Relaxed structures: RbClF

Films of RbClF were cut with (001), (100) or (110) faces. Each has the bulk's composition, and bare surfaces. Indices refer to the conventional cell of the ordered crystal (I4/mmm). The in-plane lattice was held at the bulk's, and all atoms relaxed.

RbClF (I4/mmm), relaxed in vdW-DF-cx (SIESTA):
{"group": "I4/mmm", "cell": {"a": 3.982, "c": 18.604}, "sites": [["Cl", "4e", 0, 0, 0.4422], ["F", "4e", 0, 0, 0.3148], ["Rb", "4e", 0, 0, 0.1656]]}

The (001) surface of RbClF (I4/mmm), 9.2 Å film, relaxed in HSE06 (VASP):
6
Lattice="4.0199 0 0 0 4.0199 0 0 0 19.8017" pbc="T T F"
F 0 0 6.431
Rb 2.01 2.01 6.6
Cl 0 0 8.884
Cl 0 0 10.917
Rb 2.01 2.01 13.201
F 0 0 13.371

The (001) surface of RbClF (I4/mmm), 9.2 Å film, relaxed in PBEsol (GPAW):
6
Lattice="3.974 0 0 0 3.974 0 0 0 19.8017" pbc="T T F"
F 0 0 6.518
Rb 1.987 1.987 6.821
Cl 0 0 8.839
Cl 0 0 10.962
Rb 1.987 1.987 12.98
F 0 0 13.284

The (001) surface of RbClF (I4/mmm), 9.2 Å film, relaxed in r2SCAN (VASP):
6
Lattice="3.977 0 0 0 3.977 0 0 0 19.8017" pbc="T T F"
F 0 0 6.468
Rb 1.988 1.988 6.733
Cl 0 0 8.853
Cl 0 0 10.949
Rb 1.988 1.988 13.069
F 0 0 13.334

The (001) surface of RbClF (I4/mmm), 9.2 Å film, relaxed in vdW-DF-cx (SIESTA):
6
Lattice="3.9814 0 0 0 3.9814 0 0 0 19.8017" pbc="T T F"
F 0 0 6.471
Rb 1.991 1.991 6.818
Cl 0 0 8.815
Cl 0 0 10.986
Rb 1.991 1.991 12.984
F 0 0 13.331

The (100) surface of RbClF (I4/mmm), 7.9 Å film, relaxed in HSE06 (VASP):
24
Lattice="19.0972 0 0 0 4.0199 0 0 0 18.9591" pbc="T T F"
Cl 1.008 2.01 6.517
Rb 5.993 2.01 6.53
Rb 13.105 2.01 6.53
Cl 18.09 2.01 6.517
F 3.524 2.01 6.815
F 15.573 2.01 6.815
Cl 8.532 0 8.095
Cl 10.566 0 8.095
F 6.105 0 8.255
F 12.992 0 8.255
Rb 3.076 0 8.492
Rb 16.021 0 8.492
Rb 6.472 2.01 10.467
Rb 12.625 2.01 10.467
F 3.444 2.01 10.704
F 15.654 2.01 10.704
Cl 1.017 2.01 10.864
Cl 18.08 2.01 10.864
F 6.025 0 12.145
F 13.073 0 12.145
Rb 3.556 0 12.429
Cl 8.541 0 12.442
Cl 10.556 0 12.442
Rb 15.541 0 12.429

The (100) surface of RbClF (I4/mmm), 7.9 Å film, relaxed in PBEsol (GPAW):
24
Lattice="18.4127 0 0 0 3.974 0 0 0 18.9591" pbc="T T F"
Cl 1.045 1.987 6.534
Cl 17.368 1.987 6.534
Rb 5.889 1.987 6.594
Rb 12.524 1.987 6.594
F 3.426 1.987 6.767
F 14.987 1.987 6.767
Cl 8.146 0 8.176
Cl 10.267 0 8.176
F 5.835 0 8.33
F 12.578 0 8.33
Rb 2.885 0 8.44
Rb 15.527 0 8.44
Rb 6.321 1.987 10.519
Rb 12.092 1.987 10.519
F 3.372 1.987 10.63
F 15.041 1.987 10.63
Cl 1.06 1.987 10.783
Cl 17.352 1.987 10.783
F 5.78 0 12.192
F 12.632 0 12.192
Rb 3.318 0 12.365
Cl 8.161 0 12.425
Cl 10.251 0 12.425
Rb 15.095 0 12.365

The (100) surface of RbClF (I4/mmm), 7.9 Å film, relaxed in r2SCAN (VASP):
24
Lattice="18.7033 0 0 0 3.977 0 0 0 18.9591" pbc="T T F"
Cl 1.032 1.988 6.558
Rb 5.956 1.988 6.557
Rb 12.748 1.988 6.557
Cl 17.672 1.988 6.558
F 3.483 1.988 6.784
F 15.221 1.988 6.784
Cl 8.304 0 8.177
Cl 10.399 0 8.177
F 5.932 0 8.315
F 12.772 0 8.315
Rb 2.982 0 8.484
Rb 15.721 0 8.484
Rb 6.369 1.988 10.475
Rb 12.334 1.988 10.475
F 3.42 1.988 10.644
F 15.283 1.988 10.644
Cl 1.047 1.988 10.782
Cl 17.656 1.988 10.782
F 5.869 0 12.175
F 12.834 0 12.175
Rb 3.396 0 12.402
Cl 8.32 0 12.401
Cl 10.383 0 12.401
Rb 15.307 0 12.402

The (100) surface of RbClF (I4/mmm), 7.9 Å film, relaxed in vdW-DF-cx (SIESTA):
24
Lattice="18.6045 0 0 0 3.9814 0 0 0 18.9591" pbc="T T F"
Cl 1.066 1.991 6.539
Cl 17.539 1.991 6.539
Rb 5.934 1.991 6.558
Rb 12.671 1.991 6.558
F 3.465 1.991 6.792
F 15.14 1.991 6.792
Cl 8.221 0 8.185
Cl 10.383 0 8.185
F 5.879 0 8.317
F 12.726 0 8.317
Rb 2.902 0 8.475
Rb 15.702 0 8.475
Rb 6.4 1.991 10.484
Rb 12.205 1.991 10.484
F 3.423 1.991 10.642
F 15.181 1.991 10.642
Cl 1.081 1.991 10.774
Cl 17.523 1.991 10.774
F 5.837 0 12.167
F 12.767 0 12.167
Rb 3.369 0 12.401
Cl 8.237 0 12.421
Cl 10.368 0 12.421
Rb 15.236 0 12.401

The (110) surface of RbClF (I4/mmm), 8.4 Å film, relaxed in HSE06 (VASP):
18
Lattice="5.685 0 0 -2.8425 9.5486 0 0 0 18.6183" pbc="T T F"
Cl 0 1.016 6.313
Cl 2.842 8.533 6.313
Rb 2.842 3.329 6.492
F 0 3.511 6.531
F 2.842 6.037 6.531
Rb 0 6.22 6.492
Cl 2.842 1.012 9.309
Rb 0 3.234 9.309
F 2.842 3.487 9.309
F 0 6.062 9.309
Rb 2.842 6.314 9.309
Cl 0 8.536 9.309
Rb 2.842 3.329 12.127
F 0 3.511 12.087
F 2.842 6.037 12.087
Rb 0 6.22 12.127
Cl 0 1.016 12.306
Cl 2.842 8.533 12.306

The (110) surface of RbClF (I4/mmm), 8.4 Å film, relaxed in PBEsol (GPAW):
18
Lattice="5.6201 0 0 -2.8101 9.2063 0 0 0 18.6183" pbc="T T F"
Cl 0 1.061 6.404
Cl 2.81 8.145 6.404
Rb 2.81 3.112 6.523
Rb 0 6.095 6.523
F 0 3.411 6.56
F 2.81 5.796 6.56
Cl 2.81 1.054 9.309
Rb 0 3.024 9.309
F 2.81 3.396 9.309
F 0 5.81 9.309
Rb 2.81 6.182 9.309
Cl 0 8.152 9.309
Rb 2.81 3.112 12.096
F 0 3.411 12.058
F 2.81 5.796 12.058
Rb 0 6.095 12.096
Cl 0 1.061 12.214
Cl 2.81 8.145 12.214

The (110) surface of RbClF (I4/mmm), 8.4 Å film, relaxed in r2SCAN (VASP):
18
Lattice="5.6243 0 0 -2.8122 9.3516 0 0 0 18.6183" pbc="T T F"
Cl 0 1.047 6.41
Cl 2.812 8.304 6.41
Rb 2.812 3.187 6.514
Rb 0 6.164 6.514
F 0 3.462 6.552
F 2.812 5.89 6.552
Cl 2.812 1.041 9.309
Rb 0 3.109 9.309
F 2.812 3.446 9.309
F 0 5.905 9.309
Rb 2.812 6.243 9.309
Cl 0 8.311 9.309
Rb 2.812 3.187 12.105
F 0 3.462 12.066
F 2.812 5.89 12.066
Rb 0 6.164 12.105
Cl 0 1.047 12.208
Cl 2.812 8.304 12.208

The (110) surface of RbClF (I4/mmm), 8.4 Å film, relaxed in vdW-DF-cx (SIESTA):
18
Lattice="5.6305 0 0 -2.8153 9.3023 0 0 0 18.6183" pbc="T T F"
Cl 0 1.084 6.429
Cl 2.815 8.219 6.429
Rb 2.815 3.131 6.508
Rb 0 6.172 6.508
F 0 3.459 6.56
F 2.815 5.843 6.56
Cl 2.815 1.075 9.309
Rb 0 3.044 9.309
F 2.815 3.441 9.309
F 0 5.861 9.309
Rb 2.815 6.258 9.309
Cl 0 8.228 9.309
Rb 2.815 3.131 12.11
F 0 3.459 12.059
F 2.815 5.843 12.059
Rb 0 6.172 12.11
Cl 0 1.084 12.19
Cl 2.815 8.219 12.19
